Relaxed structures: P4/nmm BaZrN2(001) on Pm-3m Na3OCl(100)

5 cells of BaZrN2(001) on 4 of Na3OCl(100), with [2-10] along [010]; the film is strained by −4.8% and −4.8% in the plane and +6.1% along its normal. The learned potential PET-MAD placed the film on the substrate, for up to three pairs of terminations. DFT then relaxed up to 6 Å on each side of the interface, with the rest of the substrate held and the rest of the film rigid, and the same atoms of each slab alone.

The interface (30 Ba, 20 Cl, 60 N, 60 Na, 20 O and 30 Zr atoms), relaxed in r2SCAN+rVV10:
220
Lattice="8.8654 0 0 0 8.8654 0 0 0 60.48" pbc="T T F"
Na 2.217 2.217 6.832
Na 6.649 2.217 6.832
Na 2.217 6.65 6.832
Na 6.649 6.65 6.832
Cl 4.425 0.002 6.938
Cl 8.857 0.002 6.938
Cl 4.425 4.435 6.938
Cl 8.857 4.435 6.938
Na 2.204 0.002 9.029
Na 6.637 0.002 9.029
O 2.216 2.218 9.009
Na 4.432 2.222 9.023
O 6.648 2.218 9.009
Na 8.864 2.222 9.023
Na 2.204 4.434 9.029
Na 6.637 4.434 9.029
O 2.216 6.651 9.009
Na 4.432 6.655 9.023
O 6.648 6.651 9.009
Na 8.864 6.655 9.023
Cl 4.429 0.008 11.233
Cl 8.862 0.008 11.233
Na 2.211 2.21 11.228
Na 6.644 2.21 11.228
Cl 4.429 4.44 11.233
Cl 8.862 4.44 11.233
Na 2.211 6.643 11.228
Na 6.644 6.643 11.228
Na 2.216 0 13.442
Na 6.649 0 13.442
Na 0 2.216 13.442
O 2.216 2.216 13.442
Na 4.433 2.216 13.442
O 6.649 2.216 13.442
Na 2.216 4.433 13.442
Na 6.649 4.433 13.442
Na 0 6.649 13.442
O 2.216 6.649 13.442
Na 4.433 6.649 13.442
O 6.649 6.649 13.442
Cl 0 0 15.658
Cl 4.433 0 15.658
Na 2.216 2.216 15.658
Na 6.649 2.216 15.658
Cl 0 4.433 15.658
Cl 4.433 4.433 15.658
Na 2.216 6.649 15.658
Na 6.649 6.649 15.658
Na 2.216 0 17.874
Na 6.649 0 17.874
Na 0 2.216 17.874
O 2.216 2.216 17.874
Na 4.433 2.216 17.874
O 6.649 2.216 17.874
Na 2.216 4.433 17.874
Na 6.649 4.433 17.874
Na 0 6.649 17.874
O 2.216 6.649 17.874
Na 4.433 6.649 17.874
O 6.649 6.649 17.874
Cl 0 0 20.091
Cl 4.433 0 20.091
Na 2.216 2.216 20.091
Na 6.649 2.216 20.091
Cl 0 4.433 20.091
Cl 4.433 4.433 20.091
Na 2.216 6.649 20.091
Na 6.649 6.649 20.091
Na 2.216 0 22.307
Na 6.649 0 22.307
Na 0 2.216 22.307
O 2.216 2.216 22.307
Na 4.433 2.216 22.307
O 6.649 2.216 22.307
Na 2.216 4.433 22.307
Na 6.649 4.433 22.307
Na 0 6.649 22.307
O 2.216 6.649 22.307
Na 4.433 6.649 22.307
O 6.649 6.649 22.307
Cl 0.009 4.437 24.392
Cl 4.434 4.433 24.354
Cl 0.002 8.861 24.435
Cl 4.445 8.857 24.39
Na 6.208 2.272 24.534
Na 2.276 2.664 24.534
Na 6.593 6.206 24.533
Na 2.664 6.589 24.533
Na 2.173 0.228 26.215
Na 8.642 2.159 26.219
Na 0.238 6.694 26.208
Na 6.702 8.631 26.209
O 6.425 1.909 26.738
O 1.92 2.444 26.739
O 6.962 6.415 26.737
O 2.455 6.951 26.738
Na 4.1 2.086 27.318
Na 6.788 4.087 27.317
Na 2.101 4.774 27.317
Na 4.786 6.771 27.317
Ba 6.355 1.033 29.295
Ba 1.055 2.524 29.298
Ba 7.845 6.336 29.292
Ba 2.543 7.824 29.295
N 3.666 1.754 29.755
N 7.13 3.643 29.754
N 1.779 5.215 29.755
N 5.237 7.105 29.755
N 0.018 8.861 29.772
Ba 4.453 4.429 29.934
Zr 3.588 1.708 31.772
Zr 7.175 3.564 31.771
Zr 1.733 5.294 31.773
Zr 5.318 7.15 31.772
Zr 0.02 8.862 31.777
N 5.357 2.674 32.538
N 2.698 3.526 32.539
N 6.209 5.332 32.538
N 3.55 6.184 32.54
N 1.803 0.859 32.602
N 8.023 1.779 32.602
N 0.884 7.08 32.602
N 7.103 7.999 32.603
N 0.021 4.429 32.701
N 4.453 8.862 32.701
Zr 6.242 0.907 33.42
Zr 0.931 2.64 33.42
Zr 4.454 4.429 33.407
Zr 7.976 6.217 33.42
Zr 2.665 7.952 33.42
N 6.227 0.882 35.439
N 0.907 2.655 35.439
N 4.454 4.428 35.439
N 8 6.201 35.439
N 2.68 7.974 35.439
Ba 3.568 1.771 35.737
Ba 7.114 3.544 35.737
Ba 1.795 5.317 35.737
Ba 5.341 7.09 35.737
Ba 0.021 8.863 35.737
Ba 6.227 0.884 38.346
Ba 0.908 2.657 38.346
Ba 4.454 4.431 38.346
Ba 8 6.204 38.346
Ba 2.681 7.977 38.346
N 3.567 1.769 38.644
N 7.113 3.542 38.644
N 1.794 5.315 38.644
N 5.34 7.088 38.644
N 0.021 8.861 38.644
Zr 3.566 1.769 40.665
Zr 7.112 3.542 40.665
Zr 1.793 5.315 40.665
Zr 5.339 7.088 40.665
Zr 0.02 8.861 40.665
N 1.793 0.882 41.478
N 7.999 1.768 41.479
N 5.34 2.655 41.478
N 2.68 3.541 41.479
N 0.02 4.428 41.478
N 6.226 5.314 41.479
N 3.566 6.201 41.478
N 0.907 7.087 41.479
N 7.113 7.974 41.478
N 4.453 8.86 41.479
Zr 6.226 0.883 42.295
Zr 0.907 2.656 42.295
Zr 4.453 4.429 42.295
Zr 7.999 6.202 42.295
Zr 2.68 7.975 42.295
N 6.227 0.882 44.314
N 0.907 2.655 44.314
N 4.454 4.428 44.314
N 8 6.201 44.314
N 2.68 7.974 44.314
Ba 3.568 1.771 44.612
Ba 7.114 3.544 44.612
Ba 1.795 5.317 44.612
Ba 5.341 7.09 44.612
Ba 0.021 8.863 44.612
Ba 6.227 0.884 47.221
Ba 0.908 2.657 47.221
Ba 4.454 4.431 47.221
Ba 8 6.204 47.221
Ba 2.681 7.977 47.221
N 3.567 1.769 47.519
N 7.113 3.542 47.519
N 1.794 5.315 47.519
N 5.34 7.088 47.519
N 0.021 8.861 47.519
Zr 3.567 1.767 49.542
Zr 7.113 3.54 49.542
Zr 1.794 5.313 49.542
Zr 5.34 7.087 49.542
Zr 0.021 8.86 49.542
N 1.795 0.878 50.337
N 8.001 1.764 50.34
N 5.341 2.651 50.337
N 2.681 3.537 50.34
N 0.022 4.424 50.337
N 6.228 5.31 50.34
N 3.568 6.197 50.337
N 0.908 7.084 50.34
N 7.114 7.97 50.337
N 4.454 8.857 50.34
Zr 6.227 0.879 51.172
Zr 0.908 2.652 51.172
Zr 4.454 4.425 51.172
Zr 8.001 6.198 51.172
Zr 2.681 7.972 51.172
N 6.226 0.872 53.181
N 0.907 2.645 53.181
N 4.453 4.418 53.181
N 7.999 6.191 53.181
N 2.68 7.964 53.181
Ba 3.577 1.769 53.713
Ba 7.123 3.542 53.713
Ba 1.803 5.315 53.713
Ba 5.35 7.088 53.713
Ba 0.03 8.861 53.713

The strained slab of P4/nmm BaZrN2(001) alone (30 Ba, 60 N and 30 Zr atoms), relaxed in r2SCAN+rVV10:
120
Lattice="8.8654 0 0 0 8.8654 0 0 0 38.4" pbc="T T F"
Ba 6.239 0.889 7.076
Ba 0.92 2.662 7.076
Ba 4.466 4.436 7.075
Ba 8.012 6.208 7.076
Ba 2.693 7.981 7.076
N 0.028 0 7.484
N 3.574 1.773 7.484
N 7.12 3.546 7.484
N 1.801 5.319 7.484
N 5.347 7.092 7.484
Zr 0.029 0.001 9.5
Zr 3.576 1.775 9.5
Zr 7.122 3.547 9.5
Zr 1.803 5.321 9.5
Zr 5.349 7.094 9.5
N 4.462 0.001 10.322
N 1.802 0.888 10.322
N 8.008 1.774 10.322
N 5.348 2.661 10.323
N 2.689 3.548 10.323
N 0.029 4.434 10.322
N 6.235 5.321 10.323
N 3.575 6.208 10.323
N 0.916 7.094 10.322
N 7.122 7.981 10.322
Zr 6.235 0.888 11.139
Zr 0.916 2.662 11.139
Zr 4.462 4.435 11.139
Zr 8.008 6.208 11.139
Zr 2.689 7.981 11.139
N 6.234 0.888 13.162
N 0.915 2.661 13.162
N 4.461 4.434 13.162
N 8.008 6.207 13.162
N 2.688 7.98 13.162
Ba 0.029 0.004 13.46
Ba 3.576 1.777 13.46
Ba 7.122 3.55 13.46
Ba 1.802 5.323 13.46
Ba 5.349 7.096 13.46
Ba 6.235 0.891 16.07
Ba 0.916 2.664 16.07
Ba 4.462 4.437 16.07
Ba 8.008 6.21 16.07
Ba 2.689 7.983 16.07
N 0.028 0.002 16.368
N 3.575 1.776 16.368
N 7.121 3.549 16.368
N 1.802 5.322 16.368
N 5.348 7.095 16.368
Zr 0.028 0.002 18.388
Zr 3.574 1.775 18.388
Zr 7.12 3.548 18.388
Zr 1.801 5.321 18.388
Zr 5.347 7.095 18.388
N 4.461 0.001 19.202
N 1.801 0.888 19.202
N 8.007 1.774 19.202
N 5.347 2.662 19.202
N 2.688 3.547 19.202
N 0.028 4.434 19.202
N 6.234 5.32 19.202
N 3.574 6.208 19.202
N 0.915 7.093 19.202
N 7.12 7.981 19.202
Zr 6.234 0.889 20.018
Zr 0.915 2.662 20.018
Zr 4.461 4.436 20.018
Zr 8.007 6.209 20.018
Zr 2.688 7.982 20.018
N 6.234 0.888 22.037
N 0.915 2.661 22.037
N 4.461 4.434 22.037
N 8.008 6.207 22.037
N 2.688 7.98 22.037
Ba 0.029 0.004 22.335
Ba 3.576 1.777 22.335
Ba 7.122 3.55 22.335
Ba 1.802 5.323 22.335
Ba 5.349 7.096 22.335
Ba 6.235 0.891 24.944
Ba 0.916 2.664 24.944
Ba 4.462 4.437 24.944
Ba 8.008 6.21 24.944
Ba 2.689 7.983 24.944
N 0.028 0.002 25.242
N 3.575 1.776 25.242
N 7.121 3.549 25.242
N 1.802 5.322 25.242
N 5.348 7.095 25.242
Zr 0.029 0.001 27.265
Zr 3.575 1.774 27.265
Zr 7.121 3.547 27.265
Zr 1.802 5.32 27.265
Zr 5.348 7.093 27.265
N 1.803 0.884 28.06
N 8.008 1.771 28.063
N 5.349 2.657 28.06
N 2.689 3.544 28.063
N 0.029 4.43 28.06
N 6.235 5.317 28.063
N 3.576 6.203 28.06
N 0.916 7.09 28.063
N 7.122 7.976 28.06
N 4.462 8.863 28.063
Zr 6.235 0.886 28.895
Zr 0.916 2.659 28.895
Zr 4.462 4.432 28.895
Zr 8.008 6.205 28.895
Zr 2.689 7.978 28.895
N 6.234 0.878 30.904
N 0.914 2.651 30.904
N 4.461 4.425 30.904
N 8.007 6.198 30.904
N 2.688 7.971 30.904
Ba 0.038 0.002 31.436
Ba 3.584 1.775 31.436
Ba 7.131 3.548 31.436
Ba 1.811 5.322 31.436
Ba 5.358 7.095 31.436

The interface (30 Ba, 20 Cl, 60 N, 60 Na, 20 O and 30 Zr atoms), relaxed in r2SCAN+rVV10:
220
Lattice="8.8654 0 0 0 8.8654 0 0 0 60.48" pbc="T T F"
Na 2.219 0 6.749
Na 6.651 0 6.749
Na 2.219 4.433 6.749
Na 6.651 4.433 6.749
Na 0.001 2.216 6.751
O 2.213 2.216 6.787
Na 4.433 2.216 6.751
O 6.645 2.216 6.787
Na 0.001 6.649 6.751
O 2.213 6.649 6.787
Na 4.433 6.649 6.751
O 6.645 6.649 6.787
Cl 4.425 0.006 8.949
Cl 8.858 0.006 8.949
Cl 4.425 4.439 8.949
Cl 8.858 4.439 8.949
Na 2.211 2.211 8.999
Na 6.644 2.211 8.999
Na 2.211 6.644 8.999
Na 6.644 6.644 8.999
Na 2.216 0 11.217
Na 6.649 0 11.217
Na 0 2.216 11.217
O 2.216 2.216 11.217
Na 4.433 2.216 11.217
O 6.649 2.216 11.217
Na 2.216 4.433 11.217
Na 6.649 4.433 11.217
Na 0 6.649 11.217
O 2.216 6.649 11.217
Na 4.433 6.649 11.217
O 6.649 6.649 11.217
Cl 0 0 13.434
Cl 4.433 0 13.434
Na 2.216 2.216 13.434
Na 6.649 2.216 13.434
Cl 0 4.433 13.434
Cl 4.433 4.433 13.434
Na 2.216 6.649 13.434
Na 6.649 6.649 13.434
Na 2.216 0 15.65
Na 6.649 0 15.65
Na 0 2.216 15.65
O 2.216 2.216 15.65
Na 4.433 2.216 15.65
O 6.649 2.216 15.65
Na 2.216 4.433 15.65
Na 6.649 4.433 15.65
Na 0 6.649 15.65
O 2.216 6.649 15.65
Na 4.433 6.649 15.65
O 6.649 6.649 15.65
Cl 0 0 17.867
Cl 4.433 0 17.867
Na 2.216 2.216 17.867
Na 6.649 2.216 17.867
Cl 0 4.433 17.867
Cl 4.433 4.433 17.867
Na 2.216 6.649 17.867
Na 6.649 6.649 17.867
Na 2.216 0 20.083
Na 6.649 0 20.083
Na 0 2.216 20.083
O 2.216 2.216 20.083
Na 4.433 2.216 20.083
O 6.649 2.216 20.083
Na 2.216 4.433 20.083
Na 6.649 4.433 20.083
Na 0 6.649 20.083
O 2.216 6.649 20.083
Na 4.433 6.649 20.083
O 6.649 6.649 20.083
Cl 8.841 8.849 22.241
Na 6.618 2.023 22.294
Na 2.347 2.167 22.301
Cl 0.002 4.475 22.267
Cl 4.435 4.455 22.269
Na 6.504 6.712 22.323
Na 2.273 6.769 22.329
Cl 4.443 8.851 22.264
Na 6.69 4.37 24.212
Na 0.07 2.151 24.307
Na 8.8 6.752 24.322
Na 2.194 4.497 24.353
O 6.724 2.175 24.511
O 2.263 2.281 24.516
Na 4.498 2.278 24.627
O 6.596 6.573 24.602
O 2.146 6.708 24.598
Na 2.304 0.068 24.731
Na 6.558 8.806 24.723
Na 4.365 6.656 24.758
Cl 0.013 4.328 26.359
Cl 0.03 0.005 26.481
Cl 4.342 4.446 26.504
Cl 4.459 0.322 26.602
Na 7.2 2.086 26.703
Na 2.329 2.686 26.744
Na 6.604 5.819 26.755
Na 1.509 6.627 26.801
Ba 1.773 0.563 29.34
Ba 5.163 2.414 29.33
Ba 7.066 7.924 29.315
Ba 3.652 5.972 29.383
Ba 8.843 4.22 29.492
N 7.844 1.611 29.728
N 2.606 3.224 29.713
N 6.237 5.214 29.709
N 0.957 6.863 29.691
N 4.417 8.627 29.889
Zr 2.625 3.3 31.741
Zr 6.204 5.138 31.738
Zr 0.89 6.873 31.727
Zr 7.927 1.578 31.751
Zr 4.415 8.647 31.865
N 4.411 4.221 32.481
N 1.754 5.086 32.544
N 8.845 8.653 32.493
N 0.843 2.445 32.575
N 7.069 3.362 32.577
N 7.985 5.999 32.561
N 2.625 7.745 32.646
N 6.196 0.692 32.661
N 3.509 1.569 32.651
N 5.316 6.864 32.662
Zr 1.727 0.671 33.405
Zr 5.296 2.475 33.405
Zr 8.848 4.225 33.399
Zr 3.523 5.965 33.402
Zr 7.099 7.767 33.406
N 1.752 0.674 35.425
N 5.298 2.447 35.425
N 8.844 4.22 35.425
N 3.525 5.993 35.425
N 7.071 7.766 35.425
Ba 7.958 1.562 35.723
Ba 2.639 3.336 35.723
Ba 6.185 5.109 35.723
Ba 0.866 6.882 35.723
Ba 4.412 8.655 35.723
Ba 1.752 0.676 38.333
Ba 5.299 2.449 38.333
Ba 8.845 4.222 38.333
Ba 3.526 5.995 38.333
Ba 7.072 7.768 38.333
N 7.957 1.561 38.631
N 2.638 3.334 38.631
N 6.184 5.107 38.631
N 0.865 6.88 38.631
N 4.411 8.653 38.631
Zr 7.957 1.561 40.651
Zr 2.638 3.334 40.651
Zr 6.184 5.107 40.651
Zr 0.865 6.88 40.651
Zr 4.411 8.653 40.651
N 6.184 0.674 41.465
N 3.525 1.56 41.465
N 0.865 2.447 41.465
N 7.071 3.333 41.465
N 4.411 4.22 41.465
N 1.751 5.106 41.465
N 7.957 5.993 41.465
N 5.298 6.879 41.465
N 2.638 7.766 41.465
N 8.844 8.652 41.465
Zr 1.751 0.675 42.281
Zr 5.297 2.448 42.281
Zr 8.844 4.221 42.281
Zr 3.524 5.994 42.281
Zr 7.071 7.767 42.281
N 1.752 0.674 44.3
N 5.298 2.447 44.3
N 8.844 4.22 44.3
N 3.525 5.993 44.3
N 7.071 7.766 44.3
Ba 7.958 1.562 44.598
Ba 2.639 3.336 44.598
Ba 6.185 5.109 44.598
Ba 0.866 6.882 44.598
Ba 4.412 8.655 44.598
Ba 1.752 0.676 47.207
Ba 5.299 2.449 47.207
Ba 8.845 4.222 47.207
Ba 3.526 5.995 47.207
Ba 7.072 7.768 47.207
N 7.957 1.561 47.505
N 2.638 3.334 47.505
N 6.184 5.107 47.505
N 0.865 6.88 47.505
N 4.411 8.653 47.505
Zr 7.958 1.559 49.528
Zr 2.639 3.332 49.528
Zr 6.185 5.105 49.528
Zr 0.866 6.878 49.528
Zr 4.412 8.651 49.528
N 6.185 0.669 50.323
N 3.526 1.556 50.326
N 0.866 2.442 50.323
N 7.072 3.329 50.326
N 4.412 4.216 50.323
N 1.753 5.102 50.326
N 7.958 5.989 50.323
N 5.299 6.875 50.326
N 2.639 7.762 50.323
N 8.845 8.648 50.326
Zr 1.753 0.671 51.158
Zr 5.299 2.444 51.158
Zr 8.845 4.217 51.158
Zr 3.526 5.99 51.158
Zr 7.072 7.763 51.158
N 1.751 0.664 53.167
N 5.297 2.437 53.167
N 8.844 4.21 53.167
N 3.524 5.983 53.167
N 7.07 7.756 53.167
Ba 7.967 1.561 53.699
Ba 2.648 3.334 53.699
Ba 6.194 5.107 53.699
Ba 0.875 6.88 53.699
Ba 4.421 8.653 53.699
